Relaxed structures from a DFT study of Se on W's site in free-standing monolayer 2H-WSe2

They can include metastable forms and reference structures, such as a clean host or a free molecule. Learned potentials proposed many of the starting structures, and made any amorphous part.

A slab (Se73W35, charge +1, net moment 1 μB), relaxed in rev-vdW-DF2:
108
Lattice="19.8263 0 0 -9.9132 17.1701 0 0 0 19" pbc="T T F"
Se 3.287 1.91 7.843
Se 6.612 1.912 7.82
Se 9.913 1.911 7.813
Se 13.214 1.912 7.82
Se 16.54 1.909 7.843
Se -1.665 4.839 7.802
Se 1.663 4.839 7.802
Se 4.959 4.775 7.815
Se 8.262 4.768 7.818
Se 11.563 4.768 7.818
Se 14.866 4.775 7.815
Se -3.309 7.648 7.814
Se 3.307 7.648 7.813
Se 6.61 7.626 7.816
Se 9.912 7.623 7.815
Se 13.214 7.626 7.816
Se -0.001 7.656 7.816
Se -4.948 10.479 7.812
Se -1.649 10.496 7.813
Se 1.646 10.495 7.813
Se 4.945 10.478 7.811
Se 8.259 10.477 7.817
Se 11.565 10.478 7.818
Se -6.568 13.307 7.808
Se -3.284 13.339 7.817
Se 3.281 13.338 7.817
Se 6.565 13.306 7.808
Se 9.912 13.34 7.816
Se -0.001 13.35 7.812
Se -8.059 16.155 7.775
Se -4.876 16.185 7.792
Se -1.636 16.215 7.815
Se 1.633 16.215 7.815
Se 4.873 16.184 7.792
Se 8.054 16.153 7.773
Se 0 2.012 7.855
W 9.912 0.007 9.5
W 4.956 2.871 9.5
W 8.266 2.86 9.5
W 11.559 2.86 9.5
W 14.869 2.87 9.5
W -1.634 2.965 9.5
W 1.635 2.964 9.5
W 6.608 5.722 9.5
W 9.912 5.721 9.5
W 13.217 5.722 9.5
W -3.319 5.752 9.5
W -0.001 5.758 9.5
W 3.317 5.752 9.5
W -1.656 8.599 9.5
W 1.654 8.599 9.5
W 4.959 8.584 9.5
W 8.262 8.574 9.5
W 11.563 8.574 9.5
W 14.865 8.584 9.5
W -3.299 11.435 9.5
W -0.001 11.449 9.5
W 3.297 11.435 9.5
W 6.593 11.418 9.5
W 9.912 11.43 9.5
W 13.231 11.419 9.5
W -8.195 14.238 9.5
W 8.193 14.237 9.5
W -4.931 14.291 9.5
W -1.64 14.306 9.5
W 1.638 14.305 9.5
W 4.928 14.29 9.5
Se 9.91 16.419 9.5
W -6.469 17.145 9.5
W 6.468 17.142 9.5
W -3.281 17.165 9.5
W 3.278 17.164 9.5
Se 0 2.012 11.146
Se 3.287 1.911 11.157
Se 6.612 1.913 11.18
Se 9.912 1.911 11.188
Se 13.213 1.912 11.18
Se 16.54 1.909 11.157
Se -1.665 4.839 11.198
Se 1.663 4.839 11.198
Se 4.959 4.775 11.185
Se 8.261 4.768 11.182
Se 11.563 4.768 11.182
Se 14.866 4.775 11.185
Se -3.309 7.648 11.186
Se 3.307 7.648 11.186
Se 6.61 7.626 11.184
Se 9.912 7.623 11.185
Se 13.214 7.626 11.184
Se -0.001 7.656 11.184
Se -4.948 10.479 11.188
Se -1.649 10.495 11.187
Se 1.646 10.495 11.187
Se 4.945 10.478 11.188
Se 8.259 10.477 11.182
Se 11.565 10.478 11.182
Se -6.568 13.307 11.192
Se -3.284 13.338 11.183
Se 3.281 13.338 11.183
Se 6.566 13.306 11.192
Se 9.912 13.34 11.184
Se -0.001 13.35 11.188
Se -8.058 16.155 11.225
Se -4.876 16.185 11.208
Se -1.636 16.215 11.185
Se 1.633 16.215 11.185
Se 4.873 16.184 11.208
Se 8.055 16.153 11.227

A slab (Se163W80, charge +1, net moment 1 μB), relaxed in r2SCAN+rVV10:
243
Lattice="29.6926 0 0 -14.8463 25.7145 0 0 0 19" pbc="T T F"
Se 6.606 1.91 7.838
Se 9.907 1.907 7.834
Se 13.2 1.907 7.834
Se 16.493 1.907 7.834
Se 19.785 1.908 7.831
Se 23.086 1.91 7.838
Se -1.665 4.85 7.821
Se 1.663 4.849 7.821
Se 4.954 4.775 7.832
Se 8.254 4.765 7.836
Se 11.551 4.763 7.834
Se 14.846 4.763 7.833
Se 18.142 4.763 7.834
Se 21.438 4.765 7.837
Se 24.737 4.775 7.833
Se 6.605 7.626 7.834
Se 9.901 7.619 7.833
Se 13.198 7.617 7.834
Se 16.495 7.617 7.834
Se 19.791 7.619 7.833
Se 23.088 7.626 7.834
Se -3.311 7.656 7.833
Se -0.001 7.665 7.833
Se 3.309 7.656 7.833
Se -4.954 10.491 7.832
Se -1.652 10.501 7.832
Se 1.652 10.501 7.832
Se 4.954 10.491 7.832
Se 8.251 10.476 7.834
Se 11.549 10.471 7.834
Se 14.846 10.47 7.833
Se 18.144 10.471 7.834
Se 21.442 10.476 7.834
Se -6.599 13.333 7.833
Se -3.3 13.342 7.833
Se 0 13.346 7.833
Se 3.3 13.342 7.833
Se 6.599 13.333 7.833
Se 9.898 13.325 7.834
Se 13.197 13.322 7.834
Se 16.496 13.322 7.834
Se 19.795 13.325 7.834
Se -8.241 16.178 7.833
Se -4.944 16.188 7.833
Se -1.648 16.194 7.833
Se 1.648 16.194 7.833
Se 4.944 16.188 7.833
Se 8.241 16.178 7.833
Se 11.544 16.173 7.833
Se 14.846 16.173 7.834
Se 18.148 16.174 7.834
Se -9.88 19.019 7.832
Se -6.585 19.034 7.833
Se -3.293 19.045 7.833
Se 0 19.048 7.833
Se 3.293 19.045 7.833
Se 6.584 19.034 7.833
Se 9.878 19.018 7.831
Se 13.192 19.023 7.835
Se 16.498 19.024 7.835
Se -11.502 21.85 7.827
Se 11.499 21.848 7.827
Se -8.217 21.88 7.836
Se -4.932 21.898 7.834
Se -1.645 21.903 7.833
Se 1.645 21.903 7.833
Se 4.932 21.897 7.831
Se 8.214 21.88 7.835
Se 14.845 21.881 7.833
Se -12.997 24.703 7.798
Se -9.805 24.726 7.813
Se 9.802 24.725 7.813
Se 12.992 24.701 7.796
Se -6.563 24.758 7.834
Se -3.284 24.761 7.833
Se 0 24.762 7.832
Se 3.284 24.761 7.833
Se 6.561 24.758 7.834
Se 3.279 1.908 7.866
Se 26.413 1.907 7.867
Se -0.001 2.034 7.859
W 9.92 0.002 9.5
W 13.203 0.001 9.5
W 16.489 0.001 9.5
W 19.772 0.005 9.5
W 4.952 2.872 9.5
W 8.258 2.857 9.5
W 11.552 2.859 9.5
W 14.846 2.86 9.5
W 18.141 2.859 9.5
W 21.434 2.857 9.5
W 24.739 2.871 9.5
W -1.625 2.977 9.5
W 1.626 2.976 9.5
W 6.602 5.722 9.5
W 9.903 5.717 9.5
W 13.199 5.714 9.5
W 16.494 5.714 9.5
W 19.789 5.717 9.5
W 23.09 5.722 9.5
W -3.319 5.757 9.5
W -0.001 5.77 9.5
W 3.317 5.757 9.5
W -4.96 8.592 9.5
W -1.656 8.604 9.5
W 1.655 8.604 9.5
W 4.96 8.592 9.5
W 8.254 8.573 9.5
W 11.549 8.569 9.5
W 14.846 8.568 9.5
W 18.143 8.569 9.5
W 21.439 8.573 9.5
W -6.603 11.433 9.5
W -3.303 11.442 9.5
W 0 11.446 9.5
W 3.303 11.442 9.5
W 6.603 11.433 9.5
W 9.9 11.424 9.5
W 13.198 11.421 9.5
W 16.495 11.421 9.5
W 19.792 11.424 9.5
W -4.949 14.287 9.5
W -1.65 14.293 9.5
W 1.65 14.293 9.5
W 4.949 14.287 9.5
W 8.248 14.278 9.5
W 11.547 14.273 9.5
W 14.846 14.272 9.5
W 18.146 14.273 9.5
W 21.445 14.278 9.5
W -6.593 17.134 9.5
W -3.297 17.142 9.5
W 0 17.146 9.5
W 3.297 17.142 9.5
W 6.593 17.134 9.5
W 9.891 17.122 9.5
W 13.194 17.123 9.5
W 16.497 17.123 9.5
W 19.801 17.122 9.5
W -8.233 19.977 9.5
W -4.94 19.994 9.5
W -1.646 19.999 9.5
W 1.646 19.999 9.5
W 4.939 19.995 9.5
W 8.231 19.977 9.5
W 11.526 19.961 9.5
W 14.845 19.974 9.5
W 18.164 19.962 9.5
W -13.129 22.781 9.5
W -9.864 22.831 9.5
W -6.574 22.849 9.5
W 6.572 22.849 9.5
W 9.861 22.83 9.5
W 13.126 22.781 9.5
W -3.29 22.856 9.5
W 0 22.858 9.5
W 3.29 22.856 9.5
Se 14.843 24.954 9.501
W -11.403 25.679 9.5
W -8.21 25.707 9.5
W 8.208 25.707 9.5
W 11.401 25.676 9.5
Se 3.28 1.909 11.134
Se 26.413 1.907 11.133
Se 0 2.035 11.142
Se 6.606 1.911 11.162
Se 9.907 1.907 11.166
Se 13.2 1.907 11.166
Se 16.493 1.907 11.166
Se 19.785 1.908 11.169
Se 23.086 1.91 11.163
Se -1.665 4.85 11.179
Se 1.663 4.85 11.178
Se 4.954 4.776 11.167
Se 8.254 4.765 11.164
Se 11.551 4.763 11.166
Se 14.846 4.763 11.167
Se 18.142 4.763 11.166
Se 21.438 4.765 11.164
Se 24.737 4.775 11.168
Se 6.605 7.626 11.166
Se 9.901 7.619 11.167
Se 13.198 7.617 11.166
Se 16.495 7.617 11.166
Se 19.791 7.619 11.167
Se 23.088 7.626 11.166
Se -3.311 7.656 11.167
Se -0.001 7.665 11.167
Se 3.309 7.656 11.167
Se -4.954 10.491 11.168
Se -1.652 10.501 11.168
Se 1.652 10.501 11.168
Se 4.954 10.491 11.168
Se 8.251 10.476 11.166
Se 11.549 10.471 11.166
Se 14.846 10.47 11.167
Se 18.144 10.471 11.166
Se 21.442 10.476 11.166
Se -6.599 13.333 11.167
Se -3.3 13.342 11.167
Se 0 13.346 11.167
Se 3.3 13.342 11.167
Se 6.599 13.333 11.167
Se 9.898 13.325 11.166
Se 13.197 13.322 11.166
Se 16.496 13.322 11.166
Se 19.795 13.325 11.166
Se -8.241 16.178 11.167
Se -4.944 16.188 11.167
Se -1.648 16.194 11.167
Se 1.648 16.194 11.167
Se 4.944 16.188 11.167
Se 8.241 16.178 11.167
Se 11.544 16.173 11.166
Se 14.846 16.173 11.166
Se 18.148 16.174 11.166
Se -9.88 19.019 11.168
Se -6.585 19.034 11.167
Se -3.293 19.045 11.167
Se 0 19.048 11.167
Se 3.293 19.045 11.167
Se 6.584 19.034 11.167
Se 9.878 19.018 11.168
Se 13.192 19.023 11.165
Se 16.498 19.024 11.165
Se -11.502 21.849 11.173
Se 11.499 21.848 11.173
Se -8.217 21.88 11.165
Se -4.932 21.898 11.166
Se -1.645 21.903 11.167
Se 1.645 21.903 11.167
Se 4.932 21.897 11.169
Se 8.215 21.88 11.165
Se 14.845 21.881 11.167
Se -12.997 24.703 11.202
Se -9.805 24.726 11.188
Se 9.803 24.725 11.188
Se 12.993 24.701 11.204
Se -6.563 24.758 11.166
Se -3.284 24.761 11.167
Se 0 24.762 11.168
Se 3.284 24.761 11.167
Se 6.56 24.758 11.166

A slab (Se73W35), relaxed in rev-vdW-DF2:
108
Lattice="19.8263 0 0 -9.9132 17.1701 0 0 0 19" pbc="T T F"
Se 3.301 1.918 7.834
Se 6.615 1.91 7.822
Se 9.913 1.91 7.818
Se 13.212 1.91 7.822
Se 16.526 1.918 7.834
Se -1.663 4.818 7.814
Se 1.663 4.818 7.815
Se 4.96 4.776 7.819
Se 8.263 4.769 7.819
Se 11.564 4.769 7.819
Se 14.867 4.776 7.818
Se -3.304 7.644 7.813
Se 0 7.648 7.816
Se 3.305 7.644 7.813
Se 6.609 7.627 7.82
Se 9.913 7.626 7.819
Se 13.217 7.627 7.82
Se -4.943 10.477 7.816
Se -1.646 10.491 7.815
Se 1.646 10.491 7.815
Se 4.943 10.477 7.816
Se 8.26 10.483 7.82
Se 11.566 10.483 7.82
Se -6.558 13.304 7.803
Se -3.28 13.338 7.817
Se 0 13.348 7.815
Se 3.28 13.338 7.817
Se 6.558 13.304 7.803
Se 9.913 13.355 7.831
Se -8.054 16.156 7.771
Se -4.881 16.19 7.806
Se -1.633 16.212 7.814
Se 1.633 16.212 7.814
Se 4.88 16.189 7.806
Se 8.054 16.156 7.771
Se 0 1.968 7.868
W 3.428 0 9.501
W 9.913 0.001 9.501
W 16.398 -0.001 9.501
W -1.639 2.922 9.501
W 1.64 2.921 9.502
W 4.959 2.87 9.501
W 8.265 2.862 9.501
W 11.561 2.862 9.501
W 14.868 2.87 9.501
W 6.612 5.722 9.501
W 9.913 5.721 9.501
W 13.215 5.722 9.501
W -3.317 5.753 9.501
W 0 5.755 9.501
W 3.317 5.753 9.501
W -4.954 8.582 9.501
W -1.653 8.593 9.501
W 1.653 8.593 9.501
W 4.954 8.582 9.501
W 8.261 8.579 9.501
W 11.565 8.579 9.501
W -6.591 11.421 9.501
W -3.294 11.435 9.501
W 0 11.445 9.501
W 3.293 11.435 9.501
W 6.591 11.421 9.501
W 9.913 11.434 9.501
W -8.162 14.248 9.501
W 8.162 14.249 9.501
W -4.927 14.282 9.501
W -1.639 14.305 9.501
W 1.639 14.305 9.501
W 4.927 14.282 9.501
Se 9.913 16.374 9.499
W -3.269 17.162 9.501
W 3.269 17.162 9.501
Se 0 1.97 11.137
Se 3.301 1.917 11.169
Se 6.615 1.91 11.18
Se 9.913 1.91 11.185
Se 13.212 1.911 11.18
Se 16.526 1.917 11.168
Se -1.663 4.818 11.188
Se 1.663 4.818 11.188
Se 4.96 4.776 11.184
Se 8.263 4.769 11.184
Se 11.564 4.769 11.183
Se 14.867 4.776 11.184
Se -3.304 7.644 11.189
Se 0 7.648 11.186
Se 3.305 7.644 11.189
Se 6.609 7.627 11.183
Se 9.913 7.626 11.183
Se 13.217 7.627 11.183
Se -4.943 10.477 11.187
Se -1.646 10.491 11.187
Se 1.646 10.491 11.187
Se 4.943 10.477 11.187
Se 8.26 10.484 11.182
Se 11.566 10.483 11.182
Se -6.558 13.304 11.199
Se -3.28 13.338 11.185
Se 0 13.348 11.187
Se 3.28 13.338 11.185
Se 6.558 13.304 11.199
Se 9.913 13.355 11.171
Se -8.056 16.157 11.229
Se -4.881 16.19 11.196
Se -1.633 16.212 11.189
Se 1.633 16.212 11.189
Se 4.881 16.19 11.196
Se 8.055 16.157 11.229

A slab (Se163W80), relaxed in r2SCAN+rVV10:
243
Lattice="29.6926 0 0 -14.8463 25.7145 0 0 0 19" pbc="T T F"
Se 6.611 1.908 7.84
Se 9.909 1.907 7.835
Se 13.201 1.906 7.835
Se 16.492 1.906 7.835
Se 19.784 1.906 7.836
Se 23.082 1.908 7.84
Se -1.663 4.829 7.833
Se 1.663 4.829 7.833
Se 4.955 4.775 7.837
Se 8.255 4.765 7.837
Se 11.551 4.763 7.836
Se 14.846 4.763 7.835
Se 18.142 4.763 7.836
Se 21.438 4.765 7.836
Se 24.738 4.775 7.836
Se 6.603 7.626 7.837
Se 9.9 7.62 7.836
Se 13.198 7.618 7.836
Se 16.495 7.618 7.836
Se 19.792 7.62 7.836
Se 23.09 7.626 7.837
Se -3.306 7.652 7.832
Se 0 7.657 7.833
Se 3.306 7.652 7.832
Se -4.952 10.488 7.834
Se -1.651 10.496 7.834
Se 1.651 10.496 7.834
Se 4.952 10.488 7.834
Se 8.25 10.477 7.835
Se 11.548 10.473 7.836
Se 14.846 10.472 7.836
Se 18.144 10.473 7.836
Se 21.443 10.477 7.835
Se -6.597 13.332 7.835
Se -3.299 13.339 7.835
Se 0 13.343 7.834
Se 3.299 13.339 7.835
Se 6.597 13.332 7.835
Se 9.897 13.327 7.836
Se 13.197 13.326 7.836
Se 16.496 13.326 7.836
Se 19.796 13.327 7.836
Se -8.239 16.178 7.835
Se -4.943 16.186 7.835
Se -1.647 16.191 7.834
Se 1.647 16.191 7.834
Se 4.943 16.186 7.835
Se 8.239 16.178 7.835
Se 11.544 16.178 7.835
Se 14.846 16.179 7.837
Se 18.149 16.178 7.835
Se -9.875 19.02 7.835
Se -6.581 19.034 7.834
Se -3.291 19.042 7.834
Se 0 19.045 7.834
Se 3.291 19.042 7.834
Se 6.581 19.034 7.834
Se 9.875 19.02 7.835
Se 13.193 19.032 7.837
Se 16.5 19.032 7.837
Se -11.49 21.849 7.822
Se 11.49 21.849 7.822
Se -8.21 21.881 7.835
Se -4.928 21.894 7.833
Se -1.643 21.901 7.834
Se 1.643 21.901 7.834
Se 4.928 21.897 7.835
Se 8.21 21.881 7.835
Se 14.846 21.897 7.846
Se -12.988 24.706 7.797
Se -9.806 24.732 7.826
Se 9.805 24.732 7.825
Se 12.988 24.706 7.797
Se -6.557 24.755 7.832
Se -3.282 24.759 7.834
Se 0 24.76 7.834
Se 3.282 24.759 7.834
Se 6.556 24.755 7.832
Se 3.292 1.917 7.856
Se 26.401 1.917 7.856
Se 0 1.992 7.875
W 9.923 -0.001 9.501
W 13.204 0 9.501
W 16.488 0 9.501
W 19.77 -0.001 9.501
W -1.633 2.933 9.501
W 1.634 2.933 9.502
W 4.954 2.868 9.501
W 8.261 2.86 9.501
W 11.554 2.859 9.501
W 14.846 2.859 9.501
W 18.138 2.859 9.501
W 21.432 2.86 9.501
W 24.739 2.868 9.501
W 6.606 5.72 9.501
W 9.903 5.716 9.501
W 13.199 5.715 9.501
W 16.494 5.715 9.501
W 19.79 5.716 9.501
W 23.087 5.72 9.501
W -3.316 5.759 9.501
W 0 5.766 9.501
W 3.316 5.759 9.501
W -4.955 8.59 9.501
W -1.653 8.599 9.501
W 1.653 8.599 9.501
W 4.955 8.59 9.501
W 8.252 8.574 9.501
W 11.549 8.57 9.501
W 14.846 8.57 9.501
W 18.143 8.57 9.501
W 21.44 8.574 9.501
W -6.601 11.432 9.501
W -3.302 11.44 9.501
W 0 11.444 9.501
W 3.302 11.44 9.501
W 6.601 11.432 9.501
W 9.899 11.426 9.501
W 13.197 11.424 9.501
W 16.495 11.424 9.501
W 19.794 11.426 9.501
W -8.246 14.279 9.501
W -4.948 14.286 9.501
W -1.649 14.291 9.501
W 1.649 14.291 9.501
W 4.948 14.286 9.501
W 8.246 14.279 9.501
W 11.546 14.277 9.501
W 14.846 14.276 9.501
W 18.146 14.277 9.501
W -9.888 17.123 9.501
W -6.59 17.133 9.501
W -3.295 17.14 9.501
W 0 17.143 9.501
W 3.295 17.14 9.501
W 6.59 17.133 9.501
W 9.888 17.123 9.501
W 13.194 17.129 9.501
W 16.499 17.129 9.501
W -11.523 19.966 9.501
W -8.226 19.978 9.501
W -4.936 19.991 9.501
W -1.645 19.997 9.501
W 1.645 19.997 9.501
W 4.936 19.992 9.501
W 8.226 19.978 9.501
W 11.523 19.967 9.501
W 14.846 19.979 9.501
W -13.096 22.794 9.501
W -9.856 22.824 9.501
W -6.568 22.849 9.501
W 6.568 22.849 9.501
W 9.856 22.824 9.501
W 13.096 22.794 9.501
W -3.285 22.854 9.501
W 0 22.856 9.501
W 3.285 22.854 9.501
Se 14.846 24.903 9.499
W -11.414 25.706 9.501
W -8.194 25.704 9.501
W 8.194 25.704 9.501
W 11.414 25.705 9.501
Se 3.292 1.916 11.147
Se 26.401 1.916 11.146
Se 0 1.994 11.13
Se 6.611 1.908 11.162
Se 9.909 1.907 11.167
Se 13.201 1.906 11.167
Se 16.492 1.906 11.167
Se 19.784 1.906 11.166
Se 23.082 1.908 11.162
Se -1.663 4.829 11.169
Se 1.663 4.829 11.169
Se 4.955 4.775 11.166
Se 8.255 4.765 11.166
Se 11.551 4.763 11.167
Se 14.846 4.763 11.167
Se 18.142 4.763 11.167
Se 21.438 4.765 11.166
Se 24.738 4.775 11.165
Se 6.603 7.626 11.166
Se 9.9 7.62 11.167
Se 13.198 7.618 11.167
Se 16.495 7.618 11.167
Se 19.792 7.62 11.167
Se 23.09 7.626 11.166
Se -3.306 7.652 11.17
Se 0 7.657 11.169
Se 3.306 7.652 11.17
Se -4.952 10.488 11.168
Se -1.651 10.496 11.168
Se 1.651 10.496 11.168
Se 4.952 10.488 11.168
Se 8.25 10.477 11.167
Se 11.548 10.473 11.167
Se 14.846 10.472 11.167
Se 18.144 10.473 11.167
Se 21.443 10.477 11.167
Se -6.597 13.332 11.168
Se -3.299 13.339 11.168
Se 0 13.343 11.168
Se 3.299 13.339 11.168
Se 6.597 13.332 11.168
Se 9.897 13.327 11.167
Se 13.197 13.326 11.167
Se 16.496 13.326 11.167
Se 19.796 13.327 11.167
Se -8.239 16.178 11.168
Se -4.943 16.186 11.168
Se -1.647 16.191 11.168
Se 1.647 16.191 11.168
Se 4.943 16.186 11.168
Se 8.239 16.178 11.168
Se 11.544 16.178 11.167
Se 14.846 16.179 11.166
Se 18.149 16.178 11.167
Se -9.875 19.02 11.167
Se -6.581 19.034 11.169
Se -3.291 19.042 11.168
Se 0 19.045 11.168
Se 3.291 19.042 11.168
Se 6.581 19.034 11.169
Se 9.875 19.02 11.168
Se 13.193 19.032 11.165
Se 16.5 19.032 11.165
Se -11.49 21.85 11.18
Se 11.49 21.85 11.18
Se -8.21 21.881 11.167
Se -4.928 21.894 11.169
Se -1.643 21.901 11.168
Se 1.643 21.901 11.168
Se 4.928 21.897 11.167
Se 8.21 21.882 11.167
Se 14.846 21.897 11.155
Se -12.99 24.707 11.203
Se -9.806 24.732 11.176
Se 9.806 24.732 11.176
Se 12.989 24.707 11.203
Se -6.557 24.755 11.17
Se -3.282 24.759 11.168
Se 0 24.76 11.168
Se 3.282 24.759 11.168
Se 6.556 24.755 11.17

A slab (Se73W35, charge -1, net moment 1 μB), relaxed in rev-vdW-DF2:
108
Lattice="19.8263 0 0 -9.9132 17.1701 0 0 0 19" pbc="T T F"
Se 3.297 1.919 7.835
Se 6.613 1.906 7.822
Se 9.914 1.907 7.819
Se 13.214 1.906 7.822
Se 16.531 1.919 7.835
Se 0 1.971 7.842
Se -1.657 4.807 7.814
Se 1.657 4.806 7.814
Se 4.958 4.774 7.82
Se 8.261 4.768 7.82
Se 11.565 4.768 7.82
Se 14.869 4.774 7.82
Se -3.303 7.641 7.814
Se 0 7.646 7.816
Se 3.303 7.641 7.814
Se 6.609 7.629 7.82
Se 9.913 7.629 7.82
Se 13.217 7.63 7.82
Se -4.943 10.48 7.816
Se -1.646 10.491 7.815
Se 1.646 10.491 7.815
Se 4.943 10.48 7.816
Se 8.26 10.49 7.821
Se 11.566 10.49 7.821
Se -6.562 13.314 7.805
Se -3.282 13.34 7.817
Se 0 13.348 7.814
Se 3.282 13.34 7.817
Se 6.561 13.313 7.806
Se 9.913 13.368 7.834
Se -8.071 16.169 7.763
Se -4.888 16.19 7.796
Se -1.636 16.211 7.815
Se 1.636 16.21 7.815
Se 4.887 16.189 7.796
Se 8.07 16.168 7.761
W -1.647 2.917 9.5
W 1.649 2.916 9.5
W 4.96 2.866 9.5
W 8.265 2.86 9.5
W 11.563 2.859 9.5
W 14.867 2.866 9.5
W 6.611 5.724 9.5
W 9.913 5.721 9.5
W 13.215 5.724 9.5
W -3.309 5.751 9.5
W 0 5.751 9.5
W 3.309 5.751 9.5
W -4.953 8.583 9.5
W -1.653 8.594 9.5
W 1.652 8.594 9.5
W 4.953 8.583 9.5
W 8.261 8.583 9.5
W 11.566 8.583 9.5
W -6.591 11.426 9.5
W -3.293 11.437 9.5
W 0 11.446 9.5
W 3.293 11.437 9.5
W 6.59 11.425 9.5
W 9.913 11.442 9.5
W -8.165 14.265 9.5
W -4.927 14.289 9.5
W -1.639 14.304 9.5
W 1.639 14.304 9.5
W 4.927 14.288 9.5
W 8.164 14.265 9.5
Se 9.913 16.414 9.5
W -6.479 17.165 9.5
W -3.276 17.155 9.5
W 0 17.168 9.5
W 3.277 17.155 9.5
W 6.479 17.163 9.5
Se 3.297 1.919 11.166
Se 6.613 1.906 11.179
Se 9.914 1.907 11.182
Se 13.214 1.906 11.178
Se 16.531 1.919 11.165
Se 0 1.971 11.159
Se -1.657 4.807 11.187
Se 1.657 4.806 11.186
Se 4.958 4.774 11.18
Se 8.262 4.768 11.18
Se 11.565 4.768 11.18
Se 14.869 4.774 11.18
Se -3.303 7.641 11.186
Se 0 7.646 11.184
Se 3.303 7.641 11.187
Se 6.609 7.629 11.181
Se 9.913 7.629 11.18
Se 13.218 7.63 11.181
Se -4.943 10.48 11.184
Se -1.646 10.491 11.185
Se 1.646 10.491 11.185
Se 4.943 10.48 11.185
Se 8.26 10.49 11.18
Se 11.566 10.49 11.18
Se -6.562 13.314 11.195
Se -3.282 13.34 11.183
Se 0 13.347 11.186
Se 3.281 13.34 11.183
Se 6.561 13.313 11.195
Se 9.913 13.368 11.166
Se -8.071 16.169 11.238
Se -4.887 16.19 11.204
Se -1.635 16.211 11.185
Se 1.636 16.211 11.185
Se 4.887 16.19 11.205
Se 8.071 16.169 11.238
